Relaxed structures: P-3m1 ZrTe2(0001) on P4/mmm FePt(001)

5 cells of ZrTe2(0001) on 9 of FePt(001), with [11-20] along [110]; the film is strained by +0.5% and −3.3% in the plane and +1.2% along its normal. The learned potential PET-MAD placed the film on the substrate, for up to three pairs of terminations. DFT then relaxed up to 6 Å on each side of the interface, with the rest of the substrate held and the rest of the film rigid, and the same atoms of each slab alone.

The interface (36 Fe, 36 Pt, 20 Te and 10 Zr atoms), relaxed in r2SCAN+rVV10:
102
Lattice="2.7272 2.7272 0 -13.636 10.9088 0 0 0 40.32" pbc="T T F"
Pt -1.364 1.364 7.339
Pt 1.364 1.364 7.339
Pt -4.091 4.091 7.339
Pt -1.364 4.091 7.339
Pt -6.818 6.818 7.339
Pt -4.091 6.818 7.339
Pt -9.545 9.545 7.339
Pt -6.818 9.545 7.339
Pt -9.545 12.272 7.339
Fe 0 0 9.193
Fe -2.727 2.727 9.193
Fe 0 2.727 9.193
Fe -5.454 5.454 9.193
Fe -2.727 5.454 9.193
Fe -8.182 8.182 9.193
Fe -5.454 8.182 9.193
Fe -10.909 10.909 9.193
Fe -8.182 10.909 9.193
Pt -1.364 1.364 11.048
Pt 1.364 1.364 11.048
Pt -4.091 4.091 11.048
Pt -1.364 4.091 11.048
Pt -6.818 6.818 11.048
Pt -4.091 6.818 11.048
Pt -9.545 9.545 11.048
Pt -6.818 9.545 11.048
Pt -9.545 12.272 11.048
Fe 0 0 12.902
Fe -2.727 2.727 12.902
Fe 0 2.727 12.902
Fe -5.454 5.454 12.902
Fe -2.727 5.454 12.902
Fe -8.182 8.182 12.902
Fe -5.454 8.182 12.902
Fe -10.909 10.909 12.902
Fe -8.182 10.909 12.902
Pt -1.364 1.364 14.757
Pt 1.364 1.364 14.757
Pt -4.091 4.091 14.757
Pt -1.364 4.091 14.757
Pt -6.818 6.818 14.757
Pt -4.091 6.818 14.757
Pt -9.545 9.545 14.757
Pt -6.818 9.545 14.757
Pt -9.545 12.272 14.757
Fe -0.011 0.01 16.624
Fe -2.711 2.711 16.623
Fe 0.004 2.725 16.624
Fe -2.712 5.44 16.598
Fe -5.473 5.471 16.587
Fe -8.182 8.183 16.604
Fe -5.471 8.197 16.6
Fe -10.898 10.898 16.607
Fe -8.177 10.905 16.612
Pt -4.105 4.105 18.422
Pt -4.107 6.834 18.407
Pt -1.365 1.365 18.527
Pt -1.356 4.083 18.533
Pt -6.826 6.825 18.486
Pt -9.537 9.536 18.473
Pt -6.816 9.543 18.459
Pt -12.247 12.247 18.473
Pt -9.536 12.264 18.48
Fe 0.122 2.608 20.233
Fe -2.757 5.484 20.185
Fe -0.003 0.002 20.346
Fe -2.892 2.891 20.318
Fe -5.502 5.501 20.269
Fe -8.163 8.162 20.302
Fe -5.454 8.18 20.345
Fe -10.841 10.842 20.333
Fe -8.168 10.895 20.286
Te -3.899 6.625 22.232
Te -6.951 9.675 22.317
Te -9.552 12.28 22.291
Te 0.435 2.294 22.771
Zr -6.789 6.787 22.786
Te -3.2 3.199 22.954
Zr -9.621 9.62 23.873
Zr -0.063 0.065 24.544
Zr -4.909 4.91 24.625
Zr -1.048 3.775 24.806
Te -5.156 7.882 25.134
Te -7.653 10.381 25.761
Te -11.217 11.219 25.904
Te -2.692 5.42 26.424
Te -1.515 1.515 26.499
Te 0.645 2.088 29.451
Te -3.172 3.179 29.451
Te -4.263 6.997 29.451
Te -8.082 8.088 29.451
Te -9.172 11.906 29.451
Zr -0.979 3.697 31.241
Zr -4.798 4.788 31.241
Zr -5.888 8.606 31.241
Zr -9.707 9.697 31.241
Zr -10.797 13.515 31.241
Te -1.503 1.508 33.038
Te -2.594 5.326 33.038
Te -6.412 6.417 33.038
Te -7.502 10.235 33.038
Te -11.32 11.326 33.038

The strained slab of P-3m1 ZrTe2(0001) alone (20 Te and 10 Zr atoms), relaxed in r2SCAN+rVV10:
30
Lattice="2.7272 2.7272 0 -13.636 10.9088 0 0 0 24" pbc="T T F"
Te 0.528 2.188 6.783
Te -3.29 3.279 6.783
Te -4.38 7.097 6.783
Te -8.199 8.188 6.783
Te -9.29 12.006 6.783
Zr -1.09 3.806 8.58
Zr -4.909 4.897 8.58
Zr -5.999 8.715 8.58
Zr -9.817 9.806 8.58
Zr -10.908 13.624 8.58
Te -1.62 1.613 10.371
Te -2.711 5.431 10.371
Te -6.529 6.522 10.371
Te -7.62 10.34 10.371
Te -11.438 11.431 10.371
Te 0.592 2.139 13.629
Te -3.226 3.23 13.629
Te -4.317 7.048 13.629
Te -8.135 8.139 13.629
Te -9.226 11.957 13.629
Zr -1.033 3.748 15.42
Zr -4.851 4.839 15.42
Zr -5.942 8.657 15.42
Zr -9.76 9.748 15.42
Zr -10.851 13.566 15.42
Te -1.556 1.559 17.217
Te -2.647 5.377 17.217
Te -6.465 6.468 17.217
Te -7.556 10.286 17.217
Te -11.374 11.377 17.217

The interface (36 Fe, 36 Pt, 20 Te and 10 Zr atoms), relaxed in r2SCAN+rVV10:
102
Lattice="2.7272 2.7272 0 -13.636 10.9088 0 0 0 40.32" pbc="T T F"
Fe 0 0 7.226
Fe -2.727 2.727 7.226
Fe 0 2.727 7.226
Fe -5.454 5.454 7.226
Fe -2.727 5.454 7.226
Fe -8.182 8.182 7.226
Fe -5.454 8.182 7.226
Fe -10.909 10.909 7.226
Fe -8.182 10.909 7.226
Pt -1.364 1.364 9.081
Pt 1.364 1.364 9.081
Pt -4.091 4.091 9.081
Pt -1.364 4.091 9.081
Pt -6.818 6.818 9.081
Pt -4.091 6.818 9.081
Pt -9.545 9.545 9.081
Pt -6.818 9.545 9.081
Pt -9.545 12.272 9.081
Fe 0 0 10.935
Fe -2.727 2.727 10.935
Fe 0 2.727 10.935
Fe -5.454 5.454 10.935
Fe -2.727 5.454 10.935
Fe -8.182 8.182 10.935
Fe -5.454 8.182 10.935
Fe -10.909 10.909 10.935
Fe -8.182 10.909 10.935
Pt -1.364 1.364 12.79
Pt 1.364 1.364 12.79
Pt -4.091 4.091 12.79
Pt -1.364 4.091 12.79
Pt -6.818 6.818 12.79
Pt -4.091 6.818 12.79
Pt -9.545 9.545 12.79
Pt -6.818 9.545 12.79
Pt -9.545 12.272 12.79
Fe 0 0 14.645
Fe -2.727 2.727 14.645
Fe 0 2.727 14.645
Fe -5.454 5.454 14.645
Fe -2.727 5.454 14.645
Fe -8.182 8.182 14.645
Fe -5.454 8.182 14.645
Fe -10.909 10.909 14.645
Fe -8.182 10.909 14.645
Pt -1.366 1.363 16.486
Pt 1.362 1.362 16.49
Pt -4.087 4.091 16.486
Pt -1.363 4.091 16.494
Pt -6.817 6.813 16.485
Pt -4.09 6.817 16.493
Pt -9.543 9.545 16.486
Pt -6.819 9.546 16.486
Pt -9.547 12.275 16.485
Fe -2.719 2.732 18.363
Fe -0.008 2.717 18.369
Fe 2.719 2.728 18.358
Fe -5.448 5.442 18.364
Fe -2.717 5.47 18.373
Fe -8.167 8.177 18.36
Fe -5.473 8.179 18.364
Fe -10.906 10.902 18.361
Fe -8.185 10.922 18.357
Pt -1.367 1.353 20.147
Pt -4.078 4.098 20.146
Pt -6.822 6.813 20.135
Pt -9.545 9.543 20.13
Pt -12.271 12.268 20.142
Pt -9.546 12.271 20.148
Pt -1.359 4.09 20.15
Pt -4.093 6.824 20.159
Pt -6.821 9.546 20.155
Te -8.307 9.551 22.62
Te -12.123 10.711 22.633
Te 0.396 3.613 22.665
Te -3.428 4.624 22.716
Te -7.152 5.745 22.657
Zr -9.904 11.207 24.448
Zr -0.113 1.391 24.482
Zr -1.216 5.176 24.537
Zr -5.003 6.284 24.518
Zr -8.82 7.359 24.45
Te -6.654 7.918 26.244
Te -10.438 9.01 26.213
Te -11.534 12.811 26.232
Te -1.73 2.972 26.292
Te -2.82 6.825 26.295
Te 0.469 3.526 29.406
Te -3.349 4.617 29.406
Te -4.44 8.434 29.406
Te -8.258 9.525 29.406
Te -12.076 10.616 29.406
Zr -0.065 1.317 31.196
Zr -1.156 5.135 31.196
Zr -4.974 6.226 31.196
Zr -8.792 7.316 31.196
Zr -9.883 11.135 31.196
Te -1.679 2.946 32.993
Te -2.77 6.764 32.993
Te -6.588 7.855 32.993
Te -10.406 8.945 32.993
Te -11.497 12.764 32.993
